Relaxed surfaces of AgNaSnMgO4 (P21/c)

Miller indices refer to the conventional cell with roughly a = 11.7 Å, b = 6.2 Å, c = 5.4 Å, beta = 89.7°. A slab's termination, or an adsorbate's site, needn't be the most stable one. Unless it was free, the lattice is the bulk crystal's, which may come from another functional.

A (101) slab (12 Ag, 12 Mg, 12 Na, 48 O and 12 Sn atoms), relaxed in r2SCAN+rVV10:
96
Lattice="6.2309 0 0 0 12.7806 0 0 0 28.8546" pbc="T T F"
O 3.94 12.546 7.499
O 0.787 12.614 7.509
Mg 2.328 11.441 7.971
Sn 5.499 11.402 7.962
Na 5.482 8.084 8.14
Na 2.311 8.195 8.144
O 0.724 9.977 8.129
O 3.956 9.927 8.213
Ag 0.789 1.694 8.381
Ag 3.902 1.685 8.351
O 0.824 6.29 8.407
O 3.883 6.369 8.479
Sn 2.373 5.094 8.827
Mg 5.436 5.079 8.862
O 3.858 3.699 9.018
O 0.809 3.672 9.104
O 2.354 11.445 9.99
O 5.432 11.443 10.022
Mg 0.818 10.142 10.306
Sn 3.845 10.1 10.299
O 2.364 8.739 10.602
Na 0.784 7.047 10.743
O 5.417 8.741 10.658
Ag 2.345 0.57 10.778
Ag 5.444 0.591 10.829
Na 3.904 6.964 10.796
O 2.302 5.199 10.896
O 5.481 5.199 10.918
Sn 0.725 3.815 11.208
Mg 3.927 3.799 11.201
O 2.31 2.509 11.574
O 5.457 2.509 11.59
O 0.767 10.311 12.375
O 3.924 10.296 12.382
Mg 2.299 9.017 12.749
Sn 5.51 8.991 12.755
O 0.745 7.609 13.07
O 3.942 7.609 13.106
Na 5.447 5.787 13.224
Na 2.331 5.882 13.197
Ag 0.783 12.208 13.196
Ag 3.891 12.225 13.222
O 0.824 4.055 13.3
O 3.859 4.058 13.345
Sn 2.392 2.681 13.659
Mg 5.409 2.658 13.664
O 3.875 1.349 14.04
O 0.809 1.36 14.022
O 2.356 9.182 14.814
O 5.422 9.171 14.833
Mg 0.822 7.873 15.191
Sn 3.839 7.85 15.196
O 2.372 6.473 15.51
Na 0.784 4.745 15.63
O 5.407 6.477 15.555
Ag 2.34 11.087 15.633
O 2.289 2.922 15.749
Na 3.9 4.649 15.658
Ag 5.448 11.103 15.659
O 5.485 2.922 15.785
Sn 0.721 1.54 16.1
Mg 3.932 1.514 16.106
O 2.307 0.235 16.472
O 5.464 0.22 16.48
O 0.773 8.022 17.264
O 3.921 8.022 17.281
Sn 5.506 6.717 17.646
Mg 2.304 6.732 17.654
O 0.75 5.332 17.936
O 3.929 5.332 17.959
Ag 0.787 9.94 18.025
Na 5.447 3.484 18.111
Na 2.327 3.568 18.059
Ag 3.886 9.961 18.077
O 0.814 1.79 18.197
O 3.867 1.792 18.252
Mg 5.413 0.389 18.548
Sn 2.385 0.431 18.556
O 0.799 11.868 18.833
O 3.877 11.867 18.865
O 2.373 6.832 19.837
O 5.422 6.859 19.75
Sn 3.858 5.437 20.027
Mg 0.795 5.452 19.993
O 2.348 4.162 20.375
O 5.406 4.241 20.448
Ag 2.329 8.846 20.504
Ag 5.442 8.837 20.474
O 2.275 0.604 20.642
O 5.507 0.554 20.725
Na 3.92 2.336 20.71
Na 0.749 2.447 20.715
Sn 0.732 11.91 20.893
Mg 3.902 11.871 20.884
O 5.444 10.697 21.345
O 2.291 10.766 21.355

A (302) slab (20 Ag, 20 Mg, 20 Na, 80 O and 20 Sn atoms), relaxed in r2SCAN+rVV10:
160
Lattice="6.2309 0 0 0 28.239 0 0 0 25.8741" pbc="T T F"
Ag 5.513 6.719 8.008
Ag 3.833 20.839 8.008
O 2.305 11.454 8.325
Na 3.876 13.185 8.338
O 0.81 25.573 8.325
Na 5.471 27.304 8.338
O 3.938 3.591 8.398
O 0.779 3.657 8.422
O 5.487 11.471 8.39
Na 0.815 13.292 8.361
O 5.409 17.71 8.398
O 2.336 17.777 8.422
O 3.86 25.591 8.39
Na 2.301 27.411 8.361
O 2.289 8.735 8.528
O 5.476 8.791 8.46
Mg 3.899 10.127 8.54
Sn 0.776 10.151 8.521
O 0.826 22.854 8.528
O 3.87 22.91 8.46
Mg 5.448 24.246 8.54
Sn 2.339 24.271 8.521
O 0.723 0.962 8.631
O 2.392 15.081 8.631
O 3.947 0.901 8.708
Mg 2.323 2.402 8.71
Sn 5.492 2.373 8.704
O 5.399 15.021 8.708
Mg 0.792 16.521 8.71
Sn 3.854 16.492 8.704
Ag 3.881 5.264 9.642
Ag 5.465 19.384 9.642
Ag 0.847 5.271 9.682
Ag 2.268 19.391 9.682
Sn 2.395 8.446 10.556
Mg 5.419 8.479 10.625
O 0.809 9.882 10.589
O 3.872 9.872 10.606
Sn 0.72 22.566 10.556
Mg 3.928 22.598 10.625
O 2.307 24.002 10.589
O 5.474 23.992 10.606
O 2.351 2.101 10.706
O 5.425 2.092 10.738
O 0.806 7.076 10.743
O 3.89 7.057 10.717
Na 2.338 11.728 10.733
O 0.765 16.221 10.706
O 3.922 16.212 10.738
O 2.309 21.196 10.743
O 5.456 21.176 10.717
Na 0.777 25.847 10.733
Mg 0.813 0.741 10.817
Sn 3.838 0.706 10.801
Na 5.451 11.642 10.762
Sn 5.509 14.825 10.801
Mg 2.303 14.861 10.817
Na 3.896 25.762 10.762
O 0.759 13.446 10.873
O 3.939 13.437 10.929
O 2.356 27.565 10.873
O 5.407 27.556 10.929
Ag 2.348 3.814 11.857
Ag 5.45 3.834 11.896
Ag 0.767 17.934 11.857
Ag 3.897 17.954 11.896
O 2.305 8.321 12.689
O 0.81 22.44 12.689
Sn 0.733 6.937 12.83
Mg 3.937 6.907 12.814
O 5.486 8.33 12.755
Mg 5.409 21.026 12.814
Sn 2.382 21.056 12.83
O 3.861 22.45 12.755
O 0.758 0.564 12.876
O 3.916 0.562 12.886
Na 3.903 10.075 12.943
Na 0.788 10.175 12.931
O 2.357 14.683 12.876
O 5.43 14.681 12.886
Na 5.443 24.195 12.943
Na 2.327 24.294 12.931
O 2.315 5.569 12.989
O 5.473 5.567 12.998
Sn 3.848 13.314 13.044
O 0.801 19.689 12.989
O 3.874 19.687 12.998
Sn 5.498 27.433 13.044
O 2.37 11.92 13.119
Mg 0.821 13.343 13.06
O 0.745 26.04 13.119
Mg 2.294 27.463 13.06
O 5.421 11.93 13.185
O 3.925 26.049 13.185
Ag 0.781 2.297 13.978
Ag 3.883 2.317 14.017
Ag 2.334 16.416 13.978
Ag 5.464 16.436 14.017
O 0.824 6.813 14.945
O 2.292 20.933 14.945
O 3.875 6.805 15.001
O 5.472 20.924 15.001
O 0.806 4.039 15.136
Sn 2.393 5.425 15.073
Mg 5.418 5.39 15.057
Na 5.454 8.523 15.141
Na 2.335 8.608 15.112
O 3.921 13.174 15.131
O 2.309 18.158 15.136
Sn 0.722 19.545 15.073
Mg 3.928 19.509 15.057
Na 3.892 22.642 15.141
Na 0.78 22.728 15.112
O 5.425 27.294 15.131
O 3.88 4.03 15.168
Mg 2.303 11.771 15.249
O 0.775 13.194 15.157
O 5.466 18.149 15.168
Mg 0.812 25.891 15.249
O 2.34 27.313 15.157
O 0.757 10.378 15.268
O 3.924 10.368 15.285
Sn 5.511 11.804 15.318
O 2.358 24.498 15.268
O 5.422 24.488 15.285
Sn 3.836 25.924 15.318
Ag 2.35 0.866 16.232
Ag 5.383 0.86 16.192
Ag 0.766 14.986 16.232
Ag 3.963 14.979 16.192
Mg 3.908 3.729 17.164
Sn 0.739 3.758 17.17
O 2.284 5.23 17.166
O 5.508 5.169 17.243
Mg 5.439 17.849 17.164
Sn 2.377 17.878 17.17
O 0.832 19.349 17.166
O 3.839 19.289 17.243
Mg 0.783 10.124 17.334
O 5.405 11.516 17.346
Mg 2.332 24.243 17.334
O 3.942 25.635 17.346
Sn 3.892 10.099 17.353
O 2.361 11.46 17.414
Sn 5.455 24.219 17.353
O 0.755 25.579 17.414
O 2.293 2.54 17.476
O 5.452 2.474 17.452
Na 3.93 6.959 17.513
Na 0.76 7.066 17.536
O 2.371 8.779 17.484
O 5.421 8.797 17.549
O 3.894 16.593 17.452
O 0.822 16.66 17.476
Na 5.416 21.078 17.513
Na 2.355 21.185 17.536
O 0.744 22.899 17.484
O 3.925 22.916 17.549
Ag 2.398 13.531 17.866
Ag 0.718 27.651 17.866

A (11-1) slab (12 Ag, 12 Mg, 12 Na, 48 O and 12 Sn atoms), relaxed in r2SCAN+rVV10:
96
Lattice="8.2395 0 0 -3.5657 12.3243 0 0 0 26.8517" pbc="T T F"
O 2.674 2.209 7.524
O 5.873 4.462 7.494
Mg 4.298 3.331 7.702
Na 4.695 6.293 7.97
Ag 2.557 0.254 8.259
O 3.071 4.762 8.429
O -0.243 2.497 8.473
Sn 1.523 3.459 8.595
O 3.851 8.342 8.849
O -1.099 10.559 8.777
Mg 5.455 9.597 9.018
Na 1.979 6.632 9.067
Ag 7.915 0.572 9.244
Sn 6.716 3.946 9.21
O 0.285 5.026 9.265
O 5.005 2.823 9.507
O 4.231 10.899 9.792
O 0.936 8.549 9.9
Sn 2.678 9.599 9.92
Ag 4.998 0.852 10.113
Na -0.797 6.954 10.068
O 5.631 5.45 10.307
Mg 3.797 4.266 10.402
O 2.067 3.161 10.507
Sn -0.364 10.061 10.599
O 1.427 11.118 10.589
O -2.038 8.881 10.751
Na 4.453 7.329 11.003
Ag 2.072 1.182 11.106
O -0.908 3.513 11.257
O 2.655 5.807 11.318
Mg 0.898 4.593 11.374
Mg 4.935 10.472 11.736
O -1.488 11.486 11.666
O 3.229 9.229 11.81
Ag 7.347 1.544 11.999
Na 1.429 7.649 12.072
O -0.323 6.11 12.2
Sn 6.235 4.942 12.26
O 4.439 3.877 12.351
O 0.229 9.612 12.631
Mg 2.065 10.801 12.672
O 3.8 11.895 12.667
Ag 4.424 1.859 12.944
Na -1.507 8.019 12.942
O 4.99 6.436 13.144
Sn 3.198 5.308 13.226
O 1.485 4.221 13.322
O 0.846 12.193 13.53
Sn -0.868 11.106 13.626
O -2.659 9.978 13.708
Ag 1.472 2.231 13.907
Na 3.838 8.395 13.91
O 6.77 4.519 14.185
Mg 0.265 5.613 14.18
O 2.102 6.802 14.22
O 1.457 0.213 14.501
Sn 4.335 11.472 14.591
O 2.654 10.304 14.652
Na 0.901 8.765 14.78
Ag 6.789 2.546 14.853
O -0.898 7.185 15.042
Mg 5.635 5.943 15.115
O 3.819 4.928 15.186
O -0.324 10.607 15.533
Mg 1.432 11.821 15.477
O 6.804 0.577 15.595
Ag 3.825 2.908 15.746
Na -2.122 9.085 15.849
O 4.369 7.534 16.101
O 3.829 0.929 16.344
O 0.904 5.296 16.263
Sn 2.695 6.353 16.253
Mg -1.466 12.148 16.449
O 4.939 10.964 16.545
Ag 0.898 3.238 16.739
Na 3.128 9.46 16.784
Sn -0.347 6.815 16.932
O 1.395 7.865 16.951
O 6.339 5.515 17.06
O 0.892 1.267 17.345
Sn 7.419 0.144 17.641
Ag 6.221 3.518 17.607
O 2.046 11.388 17.587
Mg 5.115 6.817 17.834
Na 0.351 9.782 17.784
O -1.521 8.072 18.003
O 3.43 5.855 18.074
Sn 4.373 0.631 18.256
O 6.139 1.593 18.378
O -0.74 11.652 18.423
Ag 3.339 3.836 18.592
Na -2.365 10.121 18.882
Mg 1.599 0.758 19.15
O 3.222 1.881 19.328
O 4.697 11.952 19.358

A (201) slab (12 Ag, 12 Mg, 12 Na, 48 O and 12 Sn atoms), relaxed in r2SCAN+rVV10:
96
Lattice="6.2309 0 0 0 15.8085 0 0 0 26.7036" pbc="T T F"
Na 2.254 12.968 7.277
O 3.911 14.38 7.845
O 0.776 14.475 7.795
O 3.953 1.25 7.926
O 0.751 1.323 7.958
Ag 5.531 4.241 7.971
Sn 5.487 15.769 8.038
Mg 2.322 0.071 8.119
O 5.471 6.227 8.741
O 2.285 6.172 8.82
O 2.292 8.898 8.941
Mg 3.891 7.54 9.002
Sn 0.767 7.568 8.985
O 5.477 8.896 9.028
Na 3.889 10.564 9.317
Na 0.772 10.673 9.34
Ag 0.847 2.65 9.503
Ag 3.881 2.656 9.452
O 2.364 12.412 9.634
O 5.407 12.387 9.807
Mg 0.807 13.848 9.88
Sn 3.858 13.798 9.854
O 2.364 15.189 10.024
O 5.43 15.187 10.014
O 3.883 4.247 10.791
O 0.799 4.267 10.814
Sn 2.388 5.636 10.804
Mg 5.411 5.65 10.865
O 3.866 7.048 11.017
O 0.8 7.06 11.003
Ag 2.349 0.873 11.441
Na 5.446 8.782 11.413
Na 2.325 8.87 11.387
Ag 5.452 0.893 11.462
O 0.747 10.579 11.747
O 3.934 10.56 11.78
Mg 2.294 12.006 11.868
Sn 5.504 11.986 11.856
O 0.768 13.371 11.906
O 3.907 13.35 11.902
O 2.303 2.447 12.813
O 5.471 2.441 12.823
Mg 3.931 3.798 12.832
Sn 0.724 3.829 12.853
O 2.296 5.229 12.896
O 5.479 5.226 12.958
Ag 0.775 14.891 13.343
Na 3.896 6.941 13.352
Na 0.781 7.039 13.352
Ag 3.89 14.898 13.36
O 2.363 8.754 13.745
O 5.412 8.75 13.808
Mg 0.815 10.182 13.871
Sn 3.84 10.151 13.85
O 2.355 11.539 13.88
O 5.418 11.533 13.891
O 0.792 0.63 14.802
O 3.884 0.609 14.797
Sn 2.389 1.993 14.848
Mg 5.41 1.974 14.836
O 0.818 3.42 14.924
O 3.862 3.401 14.957
Ag 2.337 13.087 15.241
Na 5.441 5.11 15.317
Na 2.331 5.198 15.291
Ag 5.464 13.106 15.262
O 0.751 6.932 15.687
O 3.915 6.92 15.701
Mg 2.296 8.33 15.839
Sn 5.504 8.343 15.9
O 0.767 9.733 15.913
O 3.914 9.713 15.89
O 2.314 14.601 16.69
O 5.479 14.6 16.679
Mg 3.922 0.132 16.824
Sn 0.742 0.182 16.85
O 2.292 1.593 16.896
O 5.479 1.568 17.069
Ag 3.963 11.33 17.201
Ag 0.765 11.324 17.251
Na 3.887 3.307 17.363
Na 0.773 3.416 17.387
O 2.361 5.084 17.676
Mg 0.776 6.44 17.702
Sn 3.883 6.412 17.718
O 5.408 5.082 17.763
O 5.4 7.808 17.883
O 2.356 7.753 17.962
Mg 5.438 13.909 18.585
Ag 2.416 9.739 18.732
O 3.867 12.657 18.746
Sn 2.372 14.02 18.666
O 0.837 12.73 18.778
O 3.891 15.313 18.909
O 0.796 15.409 18.858
Na 5.37 1.012 19.427
